Relaxed structures from a DFT study of Cu on Mo's site at the ⟨100⟩ edge dislocation in Mo (Im-3m)

They can include metastable forms and reference structures, such as a clean host or a free molecule. Learned potentials proposed many of the starting structures, and made any amorphous part.

The defect in the dipole's cell (CuMo587), relaxed in PBEsol with the first 380 atoms held:
588
Lattice="33.1361 0 0 0.0801 30.9729 2.2131 0 0 8.8525" pbc="T T T"
Mo 2.434 0.115 2.214
Mo 15.677 0.063 2.215
Mo 5.752 0.269 2.214
Mo 12.323 0.321 2.215
Mo 9.05 0.395 2.215
Mo 17.471 2.063 2.214
Mo 3.99 2.324 2.214
Mo 14.122 2.3 2.215
Mo 7.349 2.524 2.214
Mo 10.694 2.629 2.215
Mo 15.973 4.303 2.215
Mo 5.458 4.538 2.214
Mo 12.685 4.525 2.216
Mo 8.857 4.796 2.215
Mo 11.289 6.626 2.218
Mo 14.548 6.554 2.215
Mo 6.757 6.777 2.215
Mo 13.34 8.846 2.216
Mo 7.712 9.121 2.216
Mo 10.466 9.086 2.216
Mo 14.979 11.032 2.215
Mo 12.019 11.245 2.215
Mo 6.087 11.284 2.215
Mo 9.059 11.44 2.216
Mo 16.539 13.212 2.215
Mo 13.554 13.409 2.215
Mo 4.524 13.46 2.214
Mo 7.526 13.598 2.215
Mo 10.556 13.59 2.215
Mo 18.055 15.391 2.215
Mo 2.993 15.645 2.214
Mo 15.066 15.583 2.214
Mo 6.005 15.781 2.215
Mo 9.036 15.83 2.215
Mo 12.066 15.757 2.214
Mo 19.566 17.566 2.213
Mo 1.456 17.835 2.215
Mo 16.581 17.763 2.214
Mo 13.58 17.935 2.214
Mo 4.477 17.969 2.215
Mo 10.555 18.044 2.214
Mo 7.514 18.054 2.215
Mo 24.062 19.534 2.213
Mo 21.101 19.73 2.213
Mo 27.034 19.691 2.214
Mo 18.141 19.942 2.214
Mo 30.007 19.87 2.215
Mo 33.016 20.023 2.215
Mo 15.141 20.119 2.214
Mo 2.918 20.157 2.215
Mo 12.102 20.246 2.214
Mo 5.977 20.26 2.215
Mo 9.043 20.297 2.214
Mo 22.655 21.888 2.212
Mo 25.409 21.853 2.213
Mo 28.334 22.049 2.214
Mo 19.781 22.128 2.212
Mo 31.36 22.201 2.214
Mo 1.3 22.333 2.214
Mo 16.776 22.287 2.213
Mo 4.4 22.446 2.214
Mo 13.705 22.431 2.213
Mo 7.506 22.517 2.214
Mo 10.61 22.515 2.213
Mo 26.363 24.197 2.214
Mo 21.832 24.349 2.211
Mo 18.573 24.421 2.213
Mo 29.548 24.352 2.214
Mo 32.73 24.48 2.214
Mo 2.761 24.602 2.214
Mo 15.397 24.58 2.213
Mo 5.925 24.702 2.214
Mo 9.081 24.747 2.214
Mo 12.236 24.702 2.214
Mo 24.264 26.178 2.214
Mo 20.435 26.449 2.213
Mo 27.663 26.436 2.214
Mo 30.955 26.588 2.214
Mo 1.064 26.721 2.214
Mo 17.148 26.671 2.214
Mo 4.29 26.847 2.214
Mo 13.915 26.841 2.214
Mo 7.504 26.938 2.214
Mo 10.705 26.945 2.214
Mo 22.427 28.345 2.214
Mo 25.771 28.451 2.214
Mo 29.13 28.65 2.214
Mo 18.998 28.674 2.214
Mo 32.45 28.802 2.214
Mo 2.599 28.945 2.214
Mo 15.65 28.911 2.214
Mo 5.874 29.08 2.214
Mo 12.366 29.101 2.214
Mo 9.124 29.161 2.214
Mo 20.797 30.653 2.214
Mo 17.444 30.911 2.214
Mo 4.091 0.192 4.427
Mo 13.983 0.196 4.428
Mo 7.407 0.346 4.428
Mo 10.68 0.395 4.428
Mo 15.801 2.174 4.428
Mo 5.661 2.414 4.427
Mo 12.339 2.514 4.428
Mo 9 2.595 4.428
Mo 14.342 4.405 4.428
Mo 7.144 4.661 4.428
Mo 10.455 4.899 4.429
Mo 16.128 6.475 4.428
Mo 12.932 6.615 4.43
Mo 5.148 6.69 4.428
Mo 8.415 6.878 4.427
Mo 14.824 8.769 4.429
Mo 11.86 8.926 4.429
Mo 6.259 9.002 4.428
Mo 9.098 9.301 4.43
Mo 16.474 10.94 4.428
Mo 13.495 11.123 4.428
Mo 4.602 11.191 4.428
Mo 7.555 11.398 4.428
Mo 10.557 11.389 4.429
Mo 15.046 13.31 4.428
Mo 6.022 13.54 4.428
Mo 12.062 13.508 4.428
Mo 9.043 13.622 4.428
Mo 16.56 15.487 4.427
Mo 4.498 15.715 4.428
Mo 13.567 15.676 4.427
Mo 7.518 15.821 4.428
Mo 10.553 15.811 4.428
Mo 21.059 17.467 4.427
Mo 18.075 17.664 4.427
Mo 33.089 17.759 4.428
Mo 2.965 17.906 4.428
Mo 15.084 17.856 4.427
Mo 5.994 18.022 4.428
Mo 12.071 18.002 4.427
Mo 9.035 18.062 4.428
Mo 22.563 19.585 4.426
Mo 25.565 19.577 4.427
Mo 28.519 19.783 4.427
Mo 19.626 19.851 4.427
Mo 31.508 19.949 4.428
Mo 16.647 20.034 4.427
Mo 1.396 20.094 4.428
Mo 4.446 20.214 4.428
Mo 13.624 20.189 4.427
Mo 7.51 20.289 4.427
Mo 10.575 20.283 4.427
Mo 24.022 21.673 4.425
Mo 21.261 22.048 4.425
Mo 26.861 21.973 4.427
Mo 29.839 22.131 4.427
Mo 18.297 22.206 4.426
Mo 32.895 22.269 4.428
Mo 2.85 22.392 4.428
Mo 15.249 22.365 4.427
Mo 5.954 22.488 4.427
Mo 9.06 22.527 4.427
Mo 12.161 22.481 4.427
Mo 24.705 24.096 4.428
Mo 27.972 24.284 4.427
Mo 20.189 24.36 4.425
Mo 31.15 24.417 4.427
Mo 1.182 24.542 4.427
Mo 16.993 24.499 4.427
Mo 13.82 24.648 4.426
Mo 4.346 24.657 4.427
Mo 7.506 24.734 4.427
Mo 10.661 24.736 4.427
Mo 22.665 26.076 4.426
Mo 25.977 26.314 4.427
Mo 29.329 26.518 4.427
Mo 18.779 26.569 4.427
Mo 32.583 26.655 4.427
Mo 2.68 26.786 4.427
Mo 15.537 26.76 4.427
Mo 5.898 26.898 4.427
Mo 12.31 26.905 4.427
Mo 9.107 26.956 4.427
Mo 24.12 28.38 4.427
Mo 20.781 28.46 4.426
Mo 27.459 28.56 4.428
Mo 30.798 28.727 4.428
Mo 17.319 28.801 4.427
Mo 0.96 28.874 4.427
Mo 4.24 29.016 4.427
Mo 14.005 29.014 4.428
Mo 7.503 29.132 4.427
Mo 10.745 29.151 4.428
Mo 19.138 30.778 4.427
Mo 2.434 0.115 6.641
Mo 15.677 0.063 6.641
Mo 5.753 0.269 6.64
Mo 12.323 0.321 6.641
Mo 9.05 0.395 6.641
Mo 17.471 2.063 6.641
Mo 3.99 2.324 6.64
Mo 14.122 2.3 6.641
Mo 7.349 2.524 6.641
Mo 10.694 2.629 6.641
Mo 15.973 4.303 6.641
Mo 5.458 4.538 6.64
Mo 12.685 4.525 6.642
Mo 8.857 4.797 6.641
Mo 11.289 6.626 6.643
Mo 14.548 6.554 6.642
Mo 6.757 6.777 6.641
Mo 13.34 8.846 6.643
Mo 7.712 9.121 6.642
Mo 10.466 9.086 6.643
Mo 14.979 11.032 6.641
Mo 12.019 11.245 6.641
Mo 6.087 11.284 6.641
Mo 9.059 11.44 6.642
Mo 16.539 13.212 6.641
Mo 13.554 13.409 6.641
Mo 4.524 13.46 6.64
Mo 7.526 13.598 6.641
Mo 10.556 13.59 6.641
Mo 18.055 15.391 6.641
Mo 2.993 15.645 6.641
Mo 15.066 15.583 6.64
Mo 6.005 15.781 6.641
Mo 9.036 15.83 6.641
Mo 12.066 15.757 6.641
Mo 19.566 17.566 6.64
Mo 1.456 17.835 6.641
Mo 16.581 17.763 6.64
Mo 13.58 17.935 6.64
Mo 4.477 17.969 6.641
Mo 10.555 18.044 6.64
Mo 7.514 18.054 6.641
Mo 24.062 19.534 6.639
Mo 21.101 19.73 6.64
Mo 27.034 19.691 6.64
Mo 18.141 19.942 6.64
Mo 30.007 19.87 6.641
Mo 33.016 20.023 6.641
Mo 15.141 20.119 6.64
Mo 2.918 20.157 6.641
Mo 12.102 20.246 6.64
Mo 5.977 20.26 6.641
Mo 9.043 20.297 6.64
Mo 22.655 21.888 6.638
Mo 25.409 21.853 6.639
Mo 28.334 22.049 6.641
Mo 19.781 22.128 6.638
Mo 31.36 22.201 6.641
Mo 1.3 22.333 6.641
Mo 16.776 22.287 6.639
Mo 4.4 22.446 6.641
Mo 13.705 22.431 6.64
Mo 7.506 22.517 6.64
Mo 10.61 22.515 6.64
Mo 26.363 24.197 6.64
Mo 21.832 24.348 6.638
Mo 18.573 24.421 6.639
Mo 29.548 24.352 6.64
Mo 32.73 24.48 6.64
Mo 2.761 24.602 6.641
Mo 15.397 24.58 6.64
Mo 5.925 24.702 6.64
Mo 9.081 24.747 6.64
Mo 12.236 24.702 6.64
Mo 24.264 26.178 6.64
Mo 20.435 26.449 6.639
Mo 27.662 26.436 6.641
Mo 30.955 26.588 6.64
Mo 1.064 26.721 6.64
Mo 17.148 26.671 6.64
Mo 4.29 26.847 6.64
Mo 13.915 26.841 6.64
Mo 7.504 26.938 6.64
Mo 10.705 26.945 6.64
Mo 22.427 28.345 6.64
Mo 25.771 28.451 6.64
Mo 29.13 28.65 6.641
Mo 18.998 28.674 6.64
Mo 32.45 28.802 6.641
Mo 2.599 28.945 6.64
Mo 15.65 28.911 6.64
Mo 5.874 29.08 6.64
Mo 12.366 29.101 6.641
Mo 9.124 29.161 6.64
Mo 20.797 30.653 6.64
Mo 17.444 30.911 6.64
Mo 4.091 0.192 8.854
Mo 13.983 0.196 8.854
Mo 7.407 0.346 8.854
Mo 10.68 0.395 8.855
Mo 15.801 2.174 8.855
Mo 5.661 2.414 8.854
Mo 12.339 2.514 8.855
Mo 9 2.595 8.855
Mo 14.341 4.405 8.855
Mo 7.144 4.661 8.855
Mo 10.456 4.897 8.856
Mo 16.128 6.475 8.855
Mo 12.932 6.615 8.857
Mo 5.148 6.69 8.855
Mo 8.415 6.878 8.854
Mo 14.824 8.769 8.856
Mo 11.86 8.926 8.856
Mo 6.259 9.002 8.855
Mo 9.098 9.301 8.856
Mo 16.474 10.94 8.855
Mo 13.495 11.123 8.855
Mo 4.602 11.192 8.854
Mo 7.555 11.398 8.854
Mo 10.557 11.389 8.855
Mo 15.046 13.31 8.855
Mo 6.022 13.54 8.855
Mo 12.062 13.508 8.855
Mo 9.043 13.622 8.855
Mo 16.56 15.487 8.854
Mo 4.498 15.715 8.855
Mo 13.567 15.676 8.854
Mo 7.518 15.821 8.855
Mo 10.553 15.811 8.854
Mo 21.059 17.467 8.853
Mo 18.075 17.664 8.854
Mo 33.089 17.759 8.855
Mo 2.965 17.906 8.854
Mo 15.084 17.856 8.854
Mo 5.994 18.022 8.855
Mo 12.071 18.002 8.854
Mo 9.035 18.062 8.854
Mo 22.563 19.585 8.853
Mo 25.565 19.577 8.854
Mo 28.519 19.783 8.854
Mo 19.626 19.851 8.853
Mo 31.508 19.949 8.854
Mo 16.647 20.034 8.854
Mo 1.396 20.094 8.855
Mo 4.446 20.214 8.854
Mo 13.624 20.189 8.854
Mo 7.51 20.289 8.854
Mo 10.575 20.283 8.854
Mo 24.022 21.673 8.852
Mo 21.261 22.048 8.852
Mo 26.862 21.973 8.853
Mo 29.839 22.131 8.854
Mo 18.297 22.206 8.853
Mo 32.895 22.269 8.854
Mo 2.85 22.392 8.854
Mo 15.249 22.365 8.853
Mo 5.954 22.488 8.854
Mo 9.06 22.527 8.854
Mo 12.161 22.481 8.854
Mo 24.705 24.096 8.854
Mo 27.972 24.284 8.854
Mo 20.189 24.36 8.852
Mo 31.15 24.417 8.854
Mo 1.182 24.542 8.854
Mo 16.992 24.499 8.854
Mo 13.82 24.648 8.853
Mo 4.346 24.657 8.854
Mo 7.506 24.734 8.854
Mo 10.661 24.736 8.853
Mo 22.666 26.076 8.853
Mo 25.977 26.314 8.854
Mo 29.329 26.518 8.854
Mo 18.779 26.569 8.853
Mo 32.583 26.655 8.854
Mo 2.68 26.786 8.854
Mo 15.537 26.76 8.854
Mo 5.898 26.898 8.854
Mo 12.31 26.905 8.854
Mo 9.107 26.956 8.854
Mo 24.121 28.38 8.854
Mo 20.781 28.46 8.853
Mo 27.459 28.56 8.855
Mo 30.798 28.727 8.854
Mo 17.319 28.801 8.854
Mo 0.96 28.874 8.854
Mo 4.24 29.016 8.854
Mo 14.005 29.014 8.854
Mo 7.503 29.132 8.854
Mo 10.745 29.151 8.854
Mo 19.138 30.778 8.854
Mo 23.998 1.818 2.216
Mo 20.755 1.873 2.214
Mo 27.246 1.9 2.212
Mo 30.52 2.033 2.216
Mo 0.67 2.172 2.214
Mo 22.419 4.033 2.215
Mo 25.619 4.038 2.212
Mo 19.208 4.134 2.216
Mo 28.828 4.13 2.212
Mo 32.052 4.257 2.214
Mo 2.164 4.387 2.214
Mo 24.042 6.231 2.213
Mo 20.888 6.274 2.217
Mo 27.196 6.309 2.249
Mo 17.726 6.395 2.215
Mo 30.356 6.376 2.213
Mo 0.387 6.496 2.216
Mo 3.571 6.623 2.214
Mo 19.417 8.543 2.216
Mo 22.514 8.46 2.22
Mo 25.609 8.46 2.193
Mo 28.727 8.528 2.195
Mo 31.817 8.642 2.219
Mo 16.345 8.687 2.216
Mo 1.759 8.773 2.215
Mo 4.787 8.926 2.215
Mo 21.022 10.726 2.217
Mo 24.082 10.675 2.213
Mo 27.143 10.684 2.243
Mo 30.198 10.815 2.213
Mo 0.101 10.949 2.216
Mo 17.981 10.855 2.215
Mo 3.112 11.104 2.214
Mo 22.569 12.926 2.215
Mo 25.61 12.918 2.212
Mo 19.542 13.039 2.215
Mo 28.641 13.003 2.212
Mo 31.661 13.135 2.214
Mo 1.53 13.294 2.214
Mo 24.084 15.14 2.216
Mo 21.055 15.217 2.214
Mo 27.115 15.19 2.212
Mo 30.127 15.326 2.216
Mo 33.128 15.486 2.214
Mo 22.564 17.385 2.213
Mo 25.594 17.374 2.214
Mo 28.596 17.513 2.215
Mo 31.589 17.68 2.214
Mo 24.072 30.583 2.214
Mo 27.368 30.707 2.214
Mo 30.685 30.861 2.214
Mo 0.776 0.039 4.427
Mo 22.374 1.823 4.427
Mo 25.619 1.847 4.427
Mo 19.114 1.961 4.427
Mo 28.879 1.963 4.428
Mo 32.162 2.099 4.427
Mo 2.324 2.247 4.427
Mo 24.014 4.019 4.428
Mo 20.816 4.069 4.428
Mo 27.222 4.078 4.427
Mo 17.586 4.215 4.428
Mo 30.44 4.189 4.427
Mo 0.532 4.319 4.428
Mo 3.788 4.457 4.427
Mo 22.462 6.24 4.428
Mo 25.606 6.226 4.428
Mo 19.304 6.327 4.428
Mo 28.787 6.301 4.427
Mo 31.936 6.434 4.428
Mo 1.968 6.558 4.427
Mo 20.982 8.493 4.428
Mo 24.121 8.451 4.428
Cu 27.167 8.471 4.425
Mo 17.878 8.609 4.428
Mo 30.211 8.582 4.427
Mo 0.203 8.706 4.427
Mo 3.275 8.845 4.427
Mo 22.55 10.692 4.428
Mo 25.607 10.7 4.427
Mo 19.499 10.784 4.428
Mo 28.676 10.773 4.427
Mo 31.72 10.881 4.427
Mo 1.611 11.024 4.427
Mo 24.086 12.911 4.427
Mo 21.053 12.971 4.428
Mo 27.127 12.953 4.427
Mo 18.038 13.116 4.428
Mo 30.155 13.068 4.427
Mo 33.165 13.214 4.427
Mo 3.026 13.376 4.427
Mo 25.603 15.149 4.427
Mo 22.567 15.165 4.427
Mo 19.552 15.299 4.428
Mo 28.622 15.255 4.427
Mo 31.629 15.408 4.428
Mo 1.493 15.567 4.427
Mo 24.077 17.352 4.427
Mo 27.098 17.432 4.427
Mo 30.093 17.595 4.428
Mo 22.441 30.578 4.427
Mo 25.714 30.629 4.428
Mo 29.029 30.783 4.428
Mo 32.343 30.935 4.426
Mo 23.998 1.818 6.639
Mo 20.755 1.873 6.641
Mo 27.247 1.9 6.643
Mo 30.52 2.033 6.639
Mo 0.67 2.172 6.641
Mo 22.42 4.033 6.641
Mo 25.618 4.038 6.642
Mo 19.208 4.134 6.64
Mo 28.828 4.13 6.642
Mo 32.052 4.257 6.641
Mo 2.164 4.387 6.64
Mo 24.042 6.231 6.642
Mo 20.888 6.274 6.639
Mo 27.196 6.308 6.606
Mo 17.726 6.395 6.642
Mo 30.356 6.376 6.641
Mo 0.387 6.496 6.639
Mo 3.571 6.623 6.641
Mo 19.417 8.543 6.641
Mo 22.514 8.46 6.636
Mo 31.817 8.642 6.635
Mo 16.345 8.687 6.641
Mo 1.759 8.773 6.639
Mo 4.787 8.926 6.64
Mo 21.021 10.726 6.639
Mo 24.081 10.675 6.642
Mo 27.143 10.685 6.612
Mo 30.198 10.815 6.642
Mo 0.101 10.949 6.638
Mo 17.981 10.855 6.642
Mo 3.112 11.104 6.641
Mo 22.569 12.926 6.64
Mo 25.61 12.918 6.642
Mo 19.542 13.039 6.641
Mo 28.641 13.004 6.642
Mo 31.661 13.135 6.64
Mo 1.53 13.294 6.64
Mo 24.084 15.14 6.638
Mo 21.055 15.217 6.641
Mo 27.115 15.191 6.641
Mo 30.127 15.326 6.639
Mo 33.128 15.486 6.641
Mo 22.565 17.384 6.641
Mo 25.594 17.374 6.64
Mo 28.596 17.513 6.641
Mo 31.589 17.68 6.641
Mo 24.07 30.58 6.64
Mo 27.368 30.708 6.641
Mo 30.687 30.859 6.641
Mo 25.609 8.459 6.66
Mo 28.726 8.528 6.66
Mo 0.777 0.038 8.854
Mo 22.376 1.825 8.853
Mo 25.618 1.844 8.853
Mo 19.116 1.961 8.854
Mo 28.88 1.961 8.854
Mo 32.16 2.102 8.854
Mo 2.322 2.247 8.853
Mo 24.017 4.021 8.854
Mo 20.813 4.071 8.854
Mo 27.222 4.1 8.854
Mo 17.584 4.215 8.854
Mo 30.436 4.191 8.854
Mo 0.535 4.321 8.854
Mo 3.79 4.457 8.854
Mo 22.467 6.242 8.854
Mo 25.62 6.24 8.853
Mo 19.304 6.326 8.855
Mo 28.769 6.316 8.854
Mo 31.931 6.436 8.854
Mo 1.967 6.558 8.853
Mo 24.06 8.447 8.854
Mo 20.967 8.493 8.854
Mo 27.167 8.488 8.854
Mo 17.875 8.609 8.855
Mo 30.271 8.583 8.853
Mo 0.219 8.705 8.854
Mo 3.278 8.844 8.854
Mo 22.552 10.687 8.854
Mo 25.615 10.688 8.853
Mo 19.499 10.785 8.854
Mo 28.671 10.763 8.854
Mo 31.719 10.876 8.854
Mo 1.61 11.025 8.853
Mo 24.088 12.909 8.853
Mo 27.127 12.933 8.853
Mo 21.052 12.97 8.854
Mo 18.037 13.118 8.854
Mo 30.154 13.065 8.853
Mo 33.165 13.213 8.853
Mo 3.027 13.378 8.853
Mo 22.568 15.162 8.854
Mo 25.604 15.15 8.853
Mo 19.554 15.298 8.854
Mo 28.622 15.257 8.854
Mo 31.627 15.407 8.854
Mo 1.492 15.567 8.854
Mo 24.078 17.349 8.853
Mo 27.098 17.433 8.853
Mo 30.092 17.594 8.854
Mo 22.441 30.578 8.854
Mo 25.714 30.629 8.853
Mo 29.029 30.784 8.854
Mo 32.343 30.936 8.855

The defect in the perfect supercell (CuMo251), relaxed in PBEsol with the first 46 atoms held:
252
Lattice="21.9088 0 0 10.9544 19.9182 0 0 0 8.8525" pbc="T T T"
Mo 10.954 2.213 0
Mo 10.954 6.639 0
Mo 9.39 8.853 0
Mo 12.519 8.853 0
Mo 15.649 8.853 0
Mo 20.344 11.066 0
Mo 23.474 11.066 0
Mo 26.604 11.066 0
Mo 21.909 13.279 0
Mo 21.909 17.705 0
Mo 10.954 0 2.213
Mo 10.954 4.426 2.213
Mo 9.39 6.639 2.213
Mo 12.519 6.639 2.213
Mo 7.825 8.853 2.213
Mo 10.954 8.853 2.213
Mo 14.084 8.853 2.213
Mo 18.779 11.066 2.213
Mo 21.909 11.066 2.213
Mo 25.039 11.066 2.213
Mo 20.344 13.279 2.213
Mo 23.474 13.279 2.213
Mo 21.909 15.492 2.213
Mo 10.954 2.213 4.426
Mo 10.954 6.639 4.426
Mo 9.39 8.853 4.426
Mo 12.519 8.853 4.426
Mo 15.649 8.853 4.426
Mo 20.344 11.066 4.426
Mo 23.474 11.066 4.426
Mo 26.604 11.066 4.426
Mo 21.909 13.279 4.426
Mo 21.909 17.705 4.426
Mo 10.954 0 6.639
Mo 10.954 4.426 6.639
Mo 9.39 6.639 6.639
Mo 12.519 6.639 6.639
Mo 7.825 8.853 6.639
Mo 10.954 8.853 6.639
Mo 14.084 8.853 6.639
Mo 18.779 11.066 6.639
Mo 21.909 11.066 6.639
Mo 25.039 11.066 6.639
Mo 20.344 13.279 6.639
Mo 23.474 13.279 6.639
Mo 21.909 15.492 6.639
Mo 9.386 0 0
Mo 15.666 0 -0.001
Mo 18.827 0.001 0
Mo 14.085 2.212 0
Mo 3.129 4.425 -0.001
Mo 6.256 4.426 0
Mo 9.388 4.425 -0.001
Mo 12.52 4.425 0
Mo 4.695 6.641 0
Mo 7.826 6.64 -0.001
Mo 14.083 6.64 -0.001
Mo 17.212 6.641 -0.001
Mo 23.472 6.634 -0.001
Mo 6.259 8.85 0
Mo 21.909 8.85 -0.001
Mo 25.039 8.851 -0.001
Mo 7.824 11.067 0
Mo 10.954 11.069 0
Mo 14.084 11.067 0
Mo 17.213 11.068 -0.001
Mo 12.518 13.285 0
Mo 15.65 13.278 -0.001
Mo 18.78 13.279 0
Mo 25.037 13.278 0
Mo 10.954 15.495 0
Mo 17.21 15.493 0
Mo 20.343 15.493 -0.001
Mo 23.475 15.493 0
Mo 12.531 17.691 -0.001
Mo 18.777 17.707 -0.001
Mo 25.04 17.706 0
Mo 28.17 17.706 -0.001
Mo 1.571 0.001 2.228
Mo 4.693 0.001 2.206
Mo 7.824 0.001 2.211
Mo 14.085 0 2.213
Mo 17.214 0 2.208
Mo 20.333 0 2.23
Mo 3.128 2.211 2.213
Mo 6.257 2.212 2.21
Mo 9.388 2.213 2.213
Mo 12.52 2.213 2.213
Mo 15.651 2.213 2.211
Mo 18.78 2.211 2.214
Mo 21.908 2.177 2.176
Mo 4.692 4.424 2.213
Mo 7.823 4.426 2.212
Mo 14.086 4.426 2.212
Mo 17.217 4.423 2.212
Mo 20.347 4.424 2.214
Mo 23.471 4.424 2.215
Mo 6.26 6.639 2.213
Mo 15.649 6.64 2.213
Mo 18.779 6.636 2.209
Mo 21.908 6.635 2.214
Mo 25.037 6.634 2.21
Mo 17.214 8.854 2.213
Mo 20.344 8.851 2.212
Mo 23.474 8.851 2.212
Mo 26.604 8.854 2.214
Mo 6.259 11.063 2.213
Mo 9.39 11.068 2.212
Mo 12.519 11.069 2.213
Mo 15.649 11.066 2.214
Mo 7.825 13.284 2.21
Mo 10.955 13.285 2.215
Mo 14.084 13.284 2.21
Mo 17.213 13.28 2.213
Mo 26.604 13.279 2.212
Mo 9.39 15.495 2.215
Mo 12.515 15.496 2.216
Mo 15.645 15.496 2.212
Mo 18.778 15.494 2.212
Mo 25.04 15.492 2.212
Mo 28.17 15.495 2.212
Mo 10.954 17.741 2.178
Mo 14.082 17.709 2.213
Mo 17.212 17.707 2.211
Mo 20.343 17.705 2.213
Mo 23.474 17.705 2.213
Mo 26.606 17.706 2.21
Mo 29.735 17.708 2.214
Mo 0 0.001 4.425
Mo 3.131 0.001 4.423
Mo 6.254 0 4.425
Mo 9.388 0 4.425
Mo 12.52 0 4.427
Mo 15.654 0.001 4.426
Mo 18.778 0 4.426
Mo 1.56 2.215 4.425
Mo 4.688 2.211 4.425
Mo 7.822 2.213 4.426
Mo 14.086 2.212 4.426
Mo 17.221 2.21 4.426
Mo 20.349 2.214 4.424
Mo 3.127 4.424 4.425
Mo 6.257 4.425 4.425
Mo 9.389 4.426 4.426
Mo 12.519 4.426 4.425
Mo 15.651 4.425 4.426
Mo 18.782 4.424 4.425
Mo 21.909 4.405 4.424
Mo 4.694 6.639 4.426
Mo 7.824 6.639 4.426
Mo 14.085 6.639 4.426
Mo 17.215 6.639 4.425
Mo 20.345 6.637 4.425
Mo 23.473 6.638 4.425
Mo 25.038 8.849 4.426
Mo 6.26 8.85 4.426
Mo 18.779 8.851 4.426
Mo 21.908 8.852 4.426
Mo 7.825 11.069 4.426
Mo 10.955 11.067 4.426
Mo 14.084 11.069 4.426
Mo 17.213 11.069 4.426
Mo 9.39 13.281 4.426
Mo 12.518 13.282 4.426
Mo 15.647 13.281 4.426
Mo 18.778 13.28 4.426
Mo 25.039 13.279 4.426
Mo 28.169 13.279 4.426
Mo 10.954 15.514 4.426
Mo 14.081 15.495 4.426
Mo 17.212 15.494 4.425
Mo 20.344 15.492 4.426
Mo 23.474 15.492 4.426
Mo 26.606 15.493 4.426
Mo 29.736 15.495 4.425
Mo 12.514 17.705 4.426
Mo 15.642 17.709 4.425
Mo 18.777 17.706 4.426
Mo 25.041 17.705 4.425
Mo 28.174 17.708 4.425
Mo 31.302 17.704 4.424
Mo 1.576 0.002 6.62
Mo 4.694 0.001 6.642
Mo 7.824 0 6.638
Mo 14.085 0 6.64
Mo 17.215 0 6.644
Mo 20.337 0 6.621
Mo 3.128 2.211 6.636
Mo 6.257 2.212 6.641
Mo 9.389 2.213 6.639
Mo 12.52 2.213 6.638
Mo 15.651 2.212 6.64
Mo 18.781 2.21 6.637
Mo 4.692 4.423 6.639
Mo 7.824 4.426 6.64
Mo 14.085 4.425 6.639
Mo 17.218 4.423 6.639
Mo 20.347 4.423 6.634
Mo 23.472 4.424 6.636
Mo 6.259 6.639 6.639
Mo 15.649 6.64 6.639
Mo 18.779 6.635 6.641
Mo 21.908 6.635 6.636
Mo 25.038 6.635 6.641
Mo 17.214 8.854 6.637
Mo 20.344 8.851 6.639
Mo 23.474 8.851 6.639
Mo 26.604 8.854 6.639
Mo 6.26 11.063 6.638
Mo 9.389 11.068 6.64
Mo 12.519 11.068 6.64
Mo 15.648 11.066 6.638
Mo 7.826 13.284 6.641
Mo 10.955 13.284 6.637
Mo 14.083 13.284 6.642
Mo 17.213 13.28 6.638
Mo 26.604 13.279 6.639
Mo 9.391 15.495 6.636
Mo 12.516 15.496 6.636
Mo 15.646 15.496 6.639
Mo 18.777 15.493 6.64
Mo 25.04 15.492 6.639
Mo 28.171 15.495 6.638
Mo 14.082 17.709 6.636
Mo 17.212 17.706 6.64
Mo 20.343 17.706 6.639
Mo 23.475 17.705 6.639
Mo 26.606 17.706 6.641
Mo 29.735 17.708 6.637
Mo 21.909 2.178 6.672
Mo 10.954 17.743 6.674
Cu -0.002 0 8.85
Mo 3.081 0.001 8.85
Mo 6.243 0 8.851
Mo 12.523 0 8.851
Mo 1.575 2.228 8.851
Mo 4.693 2.212 8.851
Mo 7.823 2.212 8.852
Mo 17.215 2.212 8.852
Mo 20.331 2.228 8.851
Mo 15.653 4.426 8.852
Mo 18.779 4.425 8.852
Mo 21.909 4.424 8.851
Mo 20.344 6.634 8.851
Mo 18.779 8.852 8.852
Mo 9.391 13.285 8.852
Mo 28.168 13.277 8.852
Mo 14.084 15.494 8.852
Mo 26.607 15.492 8.852
Mo 29.733 15.494 8.851
Mo 15.648 17.707 8.851
Mo 31.288 17.691 8.851
